Relaxed structures: P63/mcm Ta5N6(0001) on Fd-3m TiW(111) [bcc (111)]

3 cells of Ta5N6(0001) on 4 of TiW(111), with [01-10] along [10-1]; the film is strained by +0.1% and +0.1% in the plane and +0.0% along its normal. The learned potential PET-MAD placed the film on the substrate, for up to three pairs of terminations. DFT then relaxed up to 6 Å on each side of the interface, with the rest of the substrate held and the rest of the film rigid, and the same atoms of each slab alone.

The interface (54 N, 45 Ta, 32 Ti and 32 W atoms), relaxed in r2SCAN+rVV10:
163
Lattice="8.9677 0 0 -4.4839 7.7663 0 0 0 43.2" pbc="T T F"
Ti -2.238 3.881 6.827
Ti 2.245 3.881 6.827
Ti -4.48 7.764 6.827
Ti 0.004 7.764 6.827
W 2.247 1.287 7.824
W 6.731 1.287 7.824
W 0.005 5.17 7.824
W 4.489 5.17 7.824
W 0.003 2.584 8.519
W 4.487 2.584 8.519
W -2.239 6.467 8.519
W 2.245 6.467 8.519
Ti 0 0 9.494
Ti 4.484 0 9.494
Ti -2.242 3.883 9.494
Ti 2.242 3.883 9.494
Ti 2.242 1.294 10.437
Ti 6.726 1.294 10.437
Ti 0 5.177 10.437
Ti 4.484 5.177 10.437
W -0.001 2.588 11.331
W 4.483 2.588 11.331
W -2.243 6.471 11.331
W 2.241 6.471 11.331
W 0 0 12.24
W 4.484 0 12.24
W -2.242 3.883 12.24
W 2.242 3.883 12.24
Ti 2.242 1.294 13.155
Ti 6.726 1.294 13.155
Ti 0 5.178 13.155
Ti 4.484 5.178 13.155
Ti 0 2.589 14.07
Ti 4.484 2.589 14.07
Ti -2.242 6.472 14.07
Ti 2.242 6.472 14.07
W 0 0 14.985
W 4.484 0 14.985
W -2.242 3.883 14.985
W 2.242 3.883 14.985
W 2.225 1.307 15.881
W 6.763 1.306 15.882
W 0.005 5.141 15.884
W 4.49 5.174 15.919
Ti 4.489 2.613 16.688
Ti -2.256 6.451 16.687
Ti 2.257 6.468 16.688
Ti 0.001 2.587 16.87
Ti 4.471 0.008 17.726
Ti 8.942 0.031 18.027
Ti -2.204 3.89 18.042
Ti 2.228 3.854 18.03
W 2.239 1.317 18.641
W 6.741 1.293 18.648
W -0.018 5.165 18.65
W 4.477 5.187 18.698
W 4.524 2.559 19.062
W -2.232 6.533 19.059
W 2.18 6.464 19.055
W -0.001 2.586 19.642
Ti 4.48 0.002 20.83
Ta 7.555 0.113 21.082
Ta 2.854 2.615 21.086
Ta -1.439 5.064 21.09
Ti 1.437 0.057 21.195
Ti 6.04 2.613 21.205
Ti 1.484 5.115 21.192
N 1.516 6.908 22.349
N 1.543 1.7 22.413
N 4.481 1.746 22.352
N 7.429 1.709 22.418
N 2.941 4.295 22.403
N 6.029 4.289 22.399
N 0.008 4.373 22.415
N -1.5 6.895 22.354
N 4.488 6.969 22.404
Ta 3.032 0.846 23.728
Ta 5.943 0.845 23.728
Ta 0.005 0.908 23.725
Ta -1.456 3.437 23.725
Ta 1.464 3.44 23.724
Ta 4.486 3.497 23.677
Ta -3.018 6.026 23.677
Ta 3.026 6.029 23.68
Ta 0.005 6.093 23.727
N 4.486 1.768 25.046
N 5.986 4.315 25.047
N -1.524 6.899 25.047
N 1.52 6.894 25.043
N 1.505 1.728 25.057
N 7.462 1.727 25.06
N 0.002 4.335 25.058
N 2.973 4.316 25.055
N 4.488 6.928 25.055
Ta 1.501 0.014 26.276
Ta 7.466 0.009 26.272
Ta 2.987 2.588 26.273
Ta 5.982 2.601 26.274
Ta -1.491 5.183 26.269
Ta 1.49 5.192 26.276
N 0.001 0.839 27.548
N 2.959 0.89 27.55
N 4.484 3.427 27.548
N -1.525 3.478 27.55
N 0.001 6.016 27.548
N 2.959 6.067 27.55
N 6.011 0.888 27.551
N 1.527 3.477 27.551
N -2.957 6.066 27.551
Ta 4.482 1.692 28.886
Ta 1.458 1.758 28.888
Ta 7.513 1.756 28.887
Ta -0.001 4.281 28.886
Ta 3.029 4.345 28.887
Ta 5.941 4.347 28.888
Ta -1.455 6.934 28.887
Ta 1.458 6.936 28.888
Ta 4.482 6.87 28.886
N 0.003 0.836 30.225
N 2.96 0.892 30.226
N 6.009 0.892 30.224
N 4.487 3.425 30.225
N -1.524 3.481 30.226
N 1.525 3.481 30.224
N 0.003 6.014 30.225
N -2.958 6.07 30.224
N 2.96 6.07 30.226
Ta 1.502 0.007 31.517
Ta 7.476 0.011 31.501
Ta 2.992 2.6 31.501
Ta 5.985 2.596 31.517
Ta -1.492 5.189 31.501
Ta 1.502 5.185 31.517
N 1.525 1.738 32.768
N 7.466 1.712 32.768
N 4.471 1.76 32.769
N -0.013 4.349 32.769
N 2.982 4.301 32.768
N 6.009 4.327 32.768
N -1.502 6.889 32.768
N 1.525 6.916 32.768
N 4.471 6.938 32.769
Ta 3.007 0.817 34.088
Ta 0.044 0.915 34.09
Ta 5.926 0.887 34.088
Ta -1.477 3.406 34.088
Ta 1.442 3.476 34.088
Ta 4.528 3.504 34.09
Ta 3.007 5.995 34.088
Ta -3.042 6.065 34.088
Ta 0.044 6.093 34.09
N 7.463 1.679 35.442
N 1.552 1.756 35.442
N 4.444 1.775 35.434
N 2.979 4.267 35.442
N 6.036 4.344 35.442
N -0.04 4.363 35.434
N -1.505 6.856 35.442
N 1.552 6.933 35.442
N 4.444 6.952 35.434
Ta 7.479 0.01 36.351
Ta 2.995 2.599 36.351
Ta -1.488 5.187 36.351

The strained slab of P63/mcm Ta5N6(0001) alone (54 N and 45 Ta atoms), relaxed in r2SCAN+rVV10:
99
Lattice="8.9677 0 0 -4.4839 7.7663 0 0 0 28" pbc="T T F"
Ta 7.473 0.013 6.572
Ta 2.989 2.602 6.572
Ta -1.494 5.19 6.572
N 1.539 1.747 7.485
N 7.458 1.694 7.486
N 4.456 1.774 7.485
N 2.974 4.283 7.486
N 6.023 4.335 7.485
N -0.028 4.363 7.485
N -1.51 6.872 7.486
N 1.54 6.924 7.485
N 4.456 6.952 7.485
Ta 3.007 0.809 8.825
Ta 0.045 0.924 8.824
Ta 5.91 0.888 8.821
Ta -1.476 3.398 8.825
Ta 1.427 3.477 8.821
Ta 4.529 3.513 8.824
Ta 3.007 5.987 8.825
Ta -3.057 6.066 8.821
Ta 0.045 6.102 8.824
N 1.524 1.744 10.153
N 7.444 1.711 10.157
N 4.465 1.775 10.162
N 2.961 4.299 10.157
N 6.008 4.332 10.153
N -0.019 4.364 10.162
N -1.523 6.888 10.157
N 1.524 6.921 10.153
N 4.465 6.953 10.162
Ta 1.495 0.025 11.421
Ta 7.458 0.016 11.378
Ta 2.974 2.605 11.378
Ta 5.979 2.614 11.421
Ta -1.51 5.194 11.378
Ta 1.495 5.203 11.421
N -0.003 0.845 12.661
N 2.955 0.896 12.662
N 6.007 0.895 12.663
N 4.481 3.434 12.661
N -1.529 3.485 12.662
N 1.523 3.483 12.663
N -0.003 6.022 12.661
N -2.961 6.072 12.663
N 2.955 6.074 12.662
Ta 4.479 1.699 13.998
Ta 1.454 1.765 14.001
Ta 7.509 1.763 14
Ta -0.005 4.287 13.998
Ta 3.026 4.351 14
Ta 5.938 4.353 14.001
Ta -1.458 6.94 14
Ta 1.454 6.942 14.001
Ta 4.479 6.876 13.998
N 0 0.843 15.338
N 2.957 0.898 15.339
N 6.006 0.899 15.336
N 4.484 3.431 15.338
N -1.527 3.487 15.339
N 1.522 3.487 15.336
N 0 6.02 15.338
N -2.962 6.076 15.336
N 2.957 6.076 15.339
Ta 1.498 0.013 16.629
Ta 7.472 0.018 16.613
Ta 2.989 2.607 16.613
Ta 5.982 2.602 16.629
Ta -1.495 5.195 16.613
Ta 1.498 5.191 16.629
N 1.521 1.745 17.88
N 7.462 1.718 17.881
N 4.468 1.767 17.881
N 2.978 4.307 17.881
N 6.005 4.333 17.88
N -0.016 4.355 17.881
N -1.505 6.896 17.881
N 1.521 6.922 17.88
N 4.468 6.944 17.881
Ta 3.003 0.823 19.201
Ta 0.04 0.921 19.202
Ta 5.922 0.894 19.2
Ta -1.481 3.412 19.201
Ta 1.438 3.482 19.2
Ta 4.524 3.51 19.202
Ta 3.003 6.001 19.201
Ta -3.046 6.071 19.2
Ta 0.04 6.099 19.202
N 4.44 1.781 20.547
N -0.043 4.37 20.547
N 4.44 6.958 20.547
N 7.459 1.685 20.554
N 1.549 1.762 20.554
N 2.975 4.274 20.554
N 6.032 4.351 20.554
N -1.508 6.862 20.554
N 1.548 6.939 20.554
Ta 7.476 0.016 21.463
Ta 2.992 2.605 21.463
Ta -1.492 5.194 21.463

The interface (54 N, 45 Ta, 32 Ti and 32 W atoms), relaxed in r2SCAN+rVV10:
163
Lattice="8.9677 0 0 -4.4839 7.7663 0 0 0 43.2" pbc="T T F"
W 2.242 3.878 7.023
W 6.726 3.878 7.023
W 0 7.761 7.023
W 4.484 7.761 7.023
W 2.245 1.29 7.733
W 6.729 1.29 7.733
W 0.003 5.173 7.733
W 4.487 5.173 7.733
Ti 0.002 2.585 8.42
Ti 4.486 2.585 8.42
Ti -2.24 6.468 8.42
Ti 2.244 6.468 8.42
Ti -2.242 3.882 9.495
Ti 2.242 3.882 9.495
Ti -4.484 7.765 9.495
Ti 0 7.765 9.495
W 2.241 1.292 10.389
W 6.725 1.292 10.389
W -0.001 5.175 10.389
W 4.483 5.175 10.389
W -0.001 2.588 11.295
W 4.483 2.588 11.295
W -2.243 6.471 11.295
W 2.241 6.471 11.295
Ti 0 0 12.201
Ti 4.484 0 12.201
Ti -2.242 3.883 12.201
Ti 2.242 3.883 12.201
Ti 2.242 1.294 13.116
Ti 6.726 1.294 13.116
Ti 0 5.178 13.116
Ti 4.484 5.178 13.116
W 0 2.589 14.031
W 4.484 2.589 14.031
W -2.242 6.472 14.031
W 2.242 6.472 14.031
W 0 0 14.947
W 4.484 0 14.947
W -2.242 3.883 14.947
W 2.242 3.883 14.947
Ti 6.725 1.26 15.906
Ti 0.024 5.204 15.903
Ti 4.447 5.195 15.918
Ti 2.223 1.303 16.015
Ti 0.047 2.575 16.6
Ti 4.401 2.555 16.598
Ti -2.27 6.559 16.598
Ti 2.209 6.488 16.904
W 6.686 3.901 17.531
W 8.92 0.013 17.987
W 2.228 3.915 17.992
W -0.011 7.757 18.006
W 6.707 1.231 18.59
W 0.031 5.245 18.584
W 4.396 5.21 18.587
W 2.19 1.319 18.751
Ti -0.189 2.736 18.855
Ti 4.623 2.651 18.867
Ti -2.296 6.31 18.867
Ti 2.228 6.48 20.483
Ti 6.717 3.89 20.61
Ta -0.696 1.291 20.899
Ta 3.698 3.849 20.918
Ta -0.774 6.514 20.92
Ti 5.192 1.313 20.993
Ti 0.763 3.842 20.972
Ti -3.716 6.52 20.985
N 6.721 2.162 22.113
N -0.754 4.753 22.113
N 2.217 4.793 22.122
N 5.219 4.756 22.112
N 0.777 7.34 22.118
N 3.705 7.313 22.122
N 0.696 2.194 22.207
N 3.772 2.186 22.213
N -2.253 7.295 22.211
Ta 6.72 0.405 23.478
Ta 0.772 0.456 23.487
Ta 3.695 0.462 23.491
Ta -0.79 3.048 23.516
Ta 2.229 2.992 23.487
Ta 5.255 3.047 23.515
Ta -2.251 5.579 23.513
Ta 0.766 5.638 23.478
Ta 3.696 5.631 23.48
N 6.719 2.138 24.825
N 0.732 2.169 24.841
N 3.74 2.172 24.84
N 2.233 4.731 24.822
N -0.733 4.767 24.825
N 5.202 4.766 24.823
N -2.249 7.329 24.839
N 0.727 7.354 24.817
N 3.751 7.351 24.822
Ta 5.228 1.298 26.064
Ta 8.212 1.306 26.062
Ta 0.739 3.892 26.06
Ta 3.735 3.889 26.067
Ta -0.754 6.478 26.064
Ta 5.225 6.475 26.066
N 0.714 0.421 27.334
N 3.762 0.418 27.336
N 6.721 0.473 27.335
N -0.722 3.007 27.336
N 5.197 3.01 27.334
N 2.237 3.062 27.335
N 0.714 5.598 27.334
N 3.762 5.596 27.336
N -2.247 5.651 27.335
Ta 0.781 2.14 28.673
Ta 3.694 2.144 28.671
Ta 6.722 2.208 28.674
Ta -0.79 4.732 28.671
Ta 5.265 4.729 28.673
Ta 2.239 4.796 28.674
Ta 0.781 7.318 28.673
Ta 3.694 7.321 28.671
Ta -2.245 7.385 28.674
N 0.713 0.417 30.011
N 3.764 0.422 30.009
N 6.723 0.473 30.012
N -0.72 3.01 30.009
N 5.197 3.006 30.011
N 2.24 3.062 30.012
N 0.713 5.595 30.011
N 3.764 5.599 30.009
N -2.244 5.651 30.012
Ta -0.749 1.3 31.286
Ta 5.228 1.294 31.302
Ta 0.744 3.883 31.302
Ta 3.735 3.888 31.286
Ta -0.749 6.477 31.286
Ta 5.228 6.471 31.302
N 6.739 2.139 32.553
N 0.718 2.159 32.553
N 3.747 2.188 32.554
N 2.255 4.728 32.553
N 5.202 4.747 32.553
N -0.737 4.776 32.554
N -2.229 7.317 32.553
N 0.719 7.336 32.553
N 3.747 7.365 32.554
Ta 0.801 0.422 33.875
Ta 6.682 0.395 33.874
Ta 3.718 0.492 33.873
Ta 2.198 2.984 33.874
Ta 5.285 3.01 33.875
Ta -0.766 3.08 33.873
Ta -2.286 5.573 33.874
Ta 0.801 5.599 33.875
Ta 3.718 5.669 33.873
N 0.688 2.145 35.227
N 6.767 2.124 35.227
N 3.746 2.218 35.22
N 2.283 4.713 35.227
N 5.172 4.733 35.227
N -0.738 4.807 35.22
N -2.2 7.302 35.227
N 0.688 7.322 35.227
N 3.746 7.396 35.22
Ta -0.749 1.296 36.136
Ta 3.735 3.885 36.136
Ta -0.749 6.474 36.136
